Relaxed surfaces of CaNiAs (I41md)

Miller indices refer to the conventional cell with roughly a = 4.0 Å, c = 14.2 Å. A slab's termination, or an adsorbate's site, needn't be the most stable one. Unless it was free, the lattice is the bulk crystal's, which may come from another functional.

A (110) slab (12 As, 12 Ca and 12 Ni atoms), relaxed in RPBE:
36
Lattice="5.8577 0 0 0 14.0638 0 0 0 23.8065" pbc="T T F"
As 0.12 8.205 7.504
Ca 2.959 7.157 7.628
Ni 5.677 5.964 7.722
As 4.172 4.636 8.854
Ni 1.505 9.399 8.981
Ca 4.468 10.496 9.016
As 1.573 11.691 9.044
Ni 4.558 2.403 9.148
Ca 1.356 3.593 9.062
As 0.084 1.067 10.378
Ni 2.859 5.843 10.429
Ca 5.818 7.015 10.438
Ni 0.075 12.805 10.415
Ca 3.005 14.029 10.427
As 2.901 8.209 10.492
Ni 1.471 2.295 11.829
Ca 4.385 3.496 11.856
As 1.465 4.666 11.948
As 4.392 11.698 11.859
Ni 4.387 9.327 11.977
Ca 1.473 10.528 11.95
As 2.956 1.177 13.315
Ni 5.783 5.773 13.392
Ca 2.853 6.997 13.379
As 5.773 8.099 13.428
Ni 2.999 12.875 13.378
Ca 0.039 14.047 13.368
Ni 1.3 9.435 14.659
Ca 4.501 10.625 14.745
Ni 4.353 2.368 14.826
Ca 1.39 3.464 14.791
As 4.284 4.659 14.763
As 1.685 11.668 14.953
Ni 0.181 12.996 16.084
Ca 2.899 0.125 16.178
As 5.738 1.173 16.302

A (110) slab with H added as an adsorbate (12 As, 12 Ca, 1 H and 12 Ni atoms), relaxed in RPBE with the first 21 atoms held:
37
Lattice="5.8577 0 0 0 14.0638 0 0 0 23.8065" pbc="T T F"
As 0.12 8.205 6.254
Ca 2.959 7.157 6.378
Ni 5.677 5.964 6.472
As 4.172 4.636 7.604
Ni 1.505 9.399 7.731
Ca 1.356 3.593 7.812
Ca 4.468 10.496 7.766
As 1.573 11.691 7.794
Ni 4.558 2.403 7.898
As 0.084 1.067 9.128
Ni 2.859 5.843 9.179
Ca 5.818 7.015 9.188
As 2.901 8.209 9.242
Ni 0.075 12.805 9.165
Ca 3.005 14.029 9.177
Ni 1.471 2.295 10.579
Ca 4.385 3.496 10.606
As 4.392 11.698 10.609
As 1.465 4.666 10.698
Ni 4.387 9.327 10.727
Ca 1.473 10.528 10.7
As 2.936 1.148 12.062
Ni 5.809 5.814 12.143
Ni 2.952 12.823 12.143
Ca 0.003 14.044 12.109
Ca 2.902 7.026 12.215
As 5.831 8.153 12.163
Ca 1.399 3.453 13.53
As 4.332 4.635 13.498
Ni 1.521 9.341 13.457
Ca 4.419 10.49 13.534
Ni 4.342 2.347 13.566
As 1.561 11.657 13.656
H 2.866 8.713 13.986
Ni 0.128 12.964 14.849
Ca 2.864 0.082 14.914
As 5.704 1.14 15.048

A (110) slab with H added as an adsorbate (12 As, 12 Ca, 1 H and 12 Ni atoms), relaxed in RPBE with the first 21 atoms held:
37
Lattice="5.8577 0 0 0 14.0638 0 0 0 23.8065" pbc="T T F"
As 0.12 8.205 6.254
Ca 2.959 7.157 6.378
Ni 5.677 5.964 6.472
As 4.172 4.636 7.604
Ni 1.505 9.399 7.731
Ca 1.356 3.593 7.812
Ca 4.468 10.496 7.766
As 1.573 11.691 7.794
Ni 4.558 2.403 7.898
As 0.084 1.067 9.128
Ni 2.859 5.843 9.179
Ca 5.818 7.015 9.188
As 2.901 8.209 9.242
Ni 0.075 12.805 9.165
Ca 3.005 14.029 9.177
Ni 1.471 2.295 10.579
Ca 4.385 3.496 10.606
As 4.392 11.698 10.609
As 1.465 4.666 10.698
Ni 4.387 9.327 10.727
Ca 1.473 10.528 10.7
As 2.944 1.186 12.102
Ca 2.865 6.99 12.132
Ni 2.979 12.901 12.075
Ca 0.038 14.039 12.084
Ni 5.807 5.788 12.158
As 5.768 8.115 12.199
Ni 1.285 9.492 13.4
As 4.346 4.619 13.517
Ni 4.446 2.312 13.577
Ca 1.467 3.482 13.552
Ca 4.419 10.647 13.571
As 1.564 11.757 13.608
Ni 5.831 12.925 14.885
As 0.064 1.151 14.964
Ca 3.015 14.03 14.966
H 4.548 12.151 15.419
